Relaxed structures: I-4 ZnIn2Se4(001) on R-3m Ba3As2O8(01-15)

4 cells of ZnIn2Se4(001) on 2 of Ba3As2O8(01-15), with [100] along [2-1-10]; the film is strained by +0.8% and −4.4% in the plane and +2.2% along its normal. The learned potential PET-MAD placed the film on the substrate, for up to three pairs of terminations. DFT then relaxed up to 6 Å on each side of the interface, with the rest of the substrate held and the rest of the film rigid, and the same atoms of each slab alone.

The interface (24 As, 36 Ba, 32 In, 96 O, 64 Se and 16 Zn atoms), relaxed in r2SCAN+rVV10:
268
Lattice="5.7519 0 0 0 21.8064 0 0 0 56" pbc="T T F"
O 0.489 1.594 7.255
O 3.365 12.497 7.255
O 1.396 5.026 7.395
O 4.272 15.929 7.395
O 4.267 4.905 7.533
O 1.391 15.808 7.533
O 2.938 9.747 7.895
O 0.062 20.65 7.895
Ba 2.685 2.91 8.282
As 5.737 5.18 8.287
Ba 5.561 13.813 8.282
As 2.861 16.084 8.287
As 0.116 0.473 8.428
Ba 2.878 6.998 8.444
As 2.991 11.376 8.428
Ba 0.002 17.901 8.444
Ba 0.034 9.496 8.532
Ba 2.91 20.399 8.532
O 5.706 6.857 8.738
O 2.83 17.761 8.738
O 4.377 0.802 9.213
O 1.501 11.705 9.213
O 1.388 0.635 9.578
O 4.264 11.538 9.578
O 0.128 4.241 9.698
O 3.003 15.144 9.698
O 2.894 5.574 10.534
O 0.018 16.477 10.534
O 1.502 8.688 10.565
O 4.286 8.677 10.601
O 1.41 19.58 10.601
O 4.378 19.591 10.565
O 2.883 2.832 11.06
O 0.007 13.735 11.06
Ba 5.742 2.379 11.46
As 2.886 8.911 11.528
Ba 2.867 13.282 11.46
As 0.01 19.814 11.528
Ba 0.005 6.602 11.588
Ba 2.881 17.505 11.588
As 2.877 4.397 11.738
As 0.001 15.3 11.738
Ba 2.875 0.056 11.783
Ba 5.751 10.959 11.783
O 2.851 10.505 12.12
O 5.727 21.408 12.12
O 1.488 4.592 12.704
O 4.264 4.592 12.704
O 1.388 15.495 12.704
O 4.364 15.495 12.704
O 2.876 7.814 12.806
O 0 18.717 12.806
O 0 9.249 13.681
O 2.876 20.152 13.681
O 1.488 1.567 13.784
O 4.264 1.567 13.784
O 1.388 12.47 13.784
O 4.364 12.47 13.784
O 0 6.554 14.374
O 2.876 17.457 14.374
As 2.876 1.802 14.745
As 0 12.705 14.745
Ba 2.876 6.142 14.77
Ba 0 17.045 14.77
Ba 0 3.81 14.947
Ba 2.876 10.428 14.858
Ba 2.876 14.713 14.947
Ba 0 21.331 14.858
As 0 8.15 14.972
As 2.876 19.054 14.972
O 2.876 3.398 15.342
O 0 14.301 15.342
O 1.388 8.385 15.933
O 4.364 8.385 15.933
O 1.488 19.288 15.933
O 4.264 19.288 15.933
O 2.876 0.703 16.035
O 0 11.607 16.035
O 0 2.138 16.911
O 2.876 13.042 16.911
O 1.388 5.36 17.013
O 4.364 5.36 17.013
O 1.488 16.263 17.013
O 4.264 16.263 17.013
O 2.876 10.347 17.603
O 0 21.25 17.603
As 0 5.595 17.974
Ba 0 9.935 17.998
As 2.876 16.498 17.974
Ba 2.876 20.838 17.998
Ba 2.876 3.317 18.087
Ba 0 14.22 18.087
As 0 1.04 18.201
Ba 2.876 7.603 18.176
As 2.876 11.943 18.201
Ba 0 18.506 18.176
O 0 7.191 18.571
O 2.876 18.094 18.571
O 1.388 1.275 19.162
O 4.364 1.275 19.162
O 1.488 12.178 19.162
O 4.264 12.178 19.162
O 0 4.496 19.264
O 2.876 15.399 19.264
O 2.876 5.931 20.14
O 0 16.835 20.14
O 1.488 9.153 20.242
O 4.264 9.153 20.242
O 1.388 20.056 20.242
O 4.364 20.056 20.242
O 0.033 14.171 20.841
O 2.824 3.291 20.864
Ba 5.74 2.841 21.203
As 2.875 9.372 21.192
Ba 2.898 13.76 21.183
As 0.002 20.228 21.218
Ba 5.746 11.411 21.338
Ba 2.901 17.995 21.292
Ba 2.886 0.483 21.377
Ba 5.714 7.145 21.352
As 2.863 4.88 21.463
As 0.009 15.763 21.45
O 2.87 10.983 21.751
O 0.012 21.8 21.878
O 4.267 5.086 22.396
O 4.351 15.919 22.384
O 1.374 16.017 22.429
O 5.727 19.052 22.429
O 1.51 5.186 22.454
O 2.901 8.309 22.5
O 2.827 20.255 22.929
O 0.051 9.577 23.128
O 1.437 13.12 23.342
O 4.292 2.098 23.433
O 1.442 2.278 23.397
O 4.403 12.838 23.583
O 3.042 17.811 24.221
O 5.415 7.085 24.275
As 2.864 2.292 24.354
Ba 2.729 10.845 24.363
As 0.091 13.253 24.366
As 2.85 19.497 24.41
Ba 0.142 0.136 24.584
Ba 5.706 4.26 24.63
Ba 2.849 6.621 24.638
As 0.037 8.717 24.578
Ba 2.906 15.141 24.642
Ba 0.008 17.628 24.632
O 2.98 3.833 25.042
O 5.686 14.812 24.96
O 2.692 0.868 25.234
O 1.55 8.735 25.277
O 1.453 19.727 25.296
O 4.185 20.055 25.327
O 0.546 12.082 25.524
O 4.649 9.502 25.59
In 5.385 10.934 27.066
In 3.417 20.721 27.255
Se 1.171 15.572 27.658
Se 1.09 4.227 27.768
Se 4.061 7.248 27.831
Se 3.845 12.839 27.776
Se 4.11 1.536 27.864
Se 4.269 18.308 27.941
Se 1.01 21.139 28.071
Se 1.41 9.589 28.178
In 2.473 5.826 29.233
Zn 5.555 14.285 29.201
In 2.549 16.894 29.343
Zn 5.473 3.121 29.367
Zn 5.349 8.353 29.531
In 2.569 11.393 29.611
Zn 5.585 19.579 29.593
In 2.487 0.776 29.691
Se 4.129 4.564 30.835
Se 0.885 12.807 30.911
Se 4.192 15.542 30.852
Se 4.295 10.087 31.011
Se 4.181 21.052 31.015
Se 1.008 7.078 31.055
Se 0.985 18.067 31.058
Se 0.789 1.821 31.208
In 2.592 3.232 32.402
In 2.592 8.683 32.402
In 2.592 14.135 32.402
In 2.592 19.586 32.402
Se 4.095 1.654 33.811
Se 1.087 4.811 33.808
Se 4.095 7.106 33.811
Se 1.087 10.263 33.808
Se 4.095 12.557 33.811
Se 1.087 15.715 33.808
Se 4.095 18.009 33.811
Se 1.087 21.166 33.808
In 5.469 3.233 35.339
In 5.469 8.685 35.339
In 5.469 14.136 35.339
In 5.469 19.588 35.339
Zn 2.59 0.503 35.371
Zn 2.59 5.955 35.371
Zn 2.59 11.407 35.371
Zn 2.59 16.858 35.371
Se 1.349 1.964 36.904
Se 3.835 4.499 36.903
Se 1.349 7.416 36.904
Se 3.835 9.95 36.903
Se 1.349 12.868 36.904
Se 3.835 15.402 36.903
Se 1.349 18.319 36.904
Se 3.835 20.853 36.903
In 5.468 0.506 38.302
In 5.468 5.957 38.302
In 5.468 11.409 38.302
In 5.468 16.86 38.302
Se 3.963 2.086 39.709
Se 1.219 4.38 39.712
Se 3.963 7.537 39.709
Se 1.219 9.832 39.712
Se 3.963 12.989 39.709
Se 1.219 15.283 39.712
Se 3.963 18.441 39.709
Se 1.219 20.735 39.712
In 2.593 0.507 41.239
In 2.593 5.959 41.239
In 2.593 11.411 41.239
In 2.593 16.862 41.239
Zn 5.466 3.229 41.272
Zn 5.466 8.681 41.272
Zn 5.466 14.132 41.272
Zn 5.466 19.584 41.272
Se 0.959 1.773 42.804
Se 4.226 4.69 42.805
Se 0.959 7.224 42.804
Se 4.226 10.142 42.805
Se 0.959 12.676 42.804
Se 4.226 15.593 42.805
Se 0.959 18.128 42.804
Se 4.226 21.045 42.805
In 2.592 3.232 44.203
In 2.592 8.683 44.203
In 2.592 14.135 44.203
In 2.592 19.586 44.203
Se 4.056 1.544 45.522
Se 1.128 10.373 45.521
Se 4.056 12.447 45.522
Se 1.128 21.276 45.521
Se 0.988 4.776 45.606
Se 4.204 7.141 45.6
Se 0.988 15.679 45.606
Se 4.204 18.044 45.6
Zn 2.599 5.957 47.014
Zn 2.599 16.86 47.014
In 5.52 2.905 47.103
In 5.417 9.013 47.102
In 5.52 13.808 47.103
In 5.417 19.917 47.102
Zn 2.588 0.51 47.276
Zn 2.588 11.413 47.276
Se 3.628 4.262 48.595
In 5.483 5.949 48.551
Se 1.568 7.658 48.59
Se 3.628 15.165 48.595
In 5.483 16.853 48.551
Se 1.568 18.561 48.59
Se 1.403 2.004 48.757
Se 3.775 9.912 48.751
Se 1.403 12.907 48.757
Se 3.775 20.815 48.751

The strained slab of I-4 ZnIn2Se4(001) alone (32 In, 64 Se and 16 Zn atoms), relaxed in r2SCAN+rVV10:
112
Lattice="5.7519 0 0 0 21.8064 0 0 0 34.56" pbc="T T F"
Se 4.153 1.624 6.845
Se 3.861 7.525 6.823
In 5.451 11.452 6.766
Se 1.267 15.358 6.822
Se 0.975 21.259 6.845
Se 0.828 4.338 6.898
Se 1.454 9.674 6.913
Se 3.68 13.214 6.913
Se 4.301 18.546 6.897
In 1.745 1.968 7.547
In 3.382 20.915 7.547
In 2.433 5.927 8.237
In 2.697 16.955 8.236
Zn 5.292 8.428 8.479
Zn 5.59 14.459 8.482
Zn 5.121 3.16 8.621
In 2.57 11.441 8.572
Zn 0.008 19.725 8.621
Se 0.935 1.765 10.016
Se 4.059 4.8 9.959
Se 0.936 7.194 10.011
Se 4.278 10.163 9.995
Se 0.853 12.716 9.99
Se 4.191 15.688 10.013
Se 1.069 18.081 9.956
Se 4.192 21.116 10.017
In 2.565 3.261 11.376
In 2.565 8.713 11.376
In 2.565 14.164 11.376
In 2.565 19.616 11.376
Se 4.068 1.684 12.786
Se 1.06 4.841 12.783
Se 4.068 7.135 12.786
Se 1.06 10.293 12.783
Se 4.068 12.587 12.786
Se 1.06 15.744 12.783
Se 4.068 18.038 12.786
Se 1.06 21.196 12.783
Zn 2.563 0.533 14.346
In 5.442 3.263 14.313
Zn 2.563 5.984 14.346
In 5.442 8.714 14.313
Zn 2.563 11.436 14.346
In 5.442 14.166 14.313
Zn 2.563 16.888 14.346
In 5.442 19.617 14.313
Se 1.322 1.994 15.879
Se 3.808 4.528 15.878
Se 1.322 7.445 15.879
Se 3.808 9.98 15.878
Se 1.322 12.897 15.879
Se 3.808 15.431 15.878
Se 1.322 18.349 15.879
Se 3.808 20.883 15.878
In 5.441 0.535 17.277
In 5.441 5.987 17.277
In 5.441 11.438 17.277
In 5.441 16.89 17.277
Se 3.936 2.115 18.683
Se 1.192 4.41 18.686
Se 3.936 7.567 18.683
Se 1.192 9.861 18.686
Se 3.936 13.018 18.683
Se 1.192 15.313 18.686
Se 3.936 18.47 18.683
Se 1.192 20.764 18.686
In 2.566 0.537 20.214
Zn 5.439 3.259 20.246
In 2.566 5.989 20.214
Zn 5.439 8.71 20.246
In 2.566 11.44 20.214
Zn 5.439 14.162 20.246
In 2.566 16.892 20.214
Zn 5.439 19.613 20.246
Se 0.932 1.802 21.778
Se 4.198 4.72 21.779
Se 0.932 7.254 21.778
Se 4.198 10.171 21.779
Se 0.932 12.705 21.778
Se 4.198 15.623 21.779
Se 0.932 18.157 21.778
Se 4.198 21.075 21.779
In 2.565 3.261 23.178
In 2.565 8.713 23.178
In 2.565 14.164 23.178
In 2.565 19.616 23.178
Se 4.029 1.573 24.497
Se 1.101 10.403 24.496
Se 4.029 12.476 24.497
Se 1.101 21.306 24.496
Se 0.961 4.805 24.581
Se 4.177 7.17 24.575
Se 0.961 15.708 24.581
Se 4.177 18.073 24.575
Zn 2.572 5.986 25.989
Zn 2.572 16.89 25.989
In 5.493 2.934 26.077
In 5.39 9.043 26.076
In 5.493 13.837 26.077
In 5.39 19.946 26.076
Zn 2.561 0.539 26.25
Zn 2.561 11.442 26.25
In 5.456 5.979 27.526
In 5.456 16.882 27.526
Se 3.6 4.291 27.569
Se 1.541 7.687 27.565
Se 3.6 15.194 27.569
Se 1.541 18.59 27.565
Se 1.376 2.034 27.731
Se 3.748 9.941 27.725
Se 1.376 12.937 27.731
Se 3.748 20.845 27.725
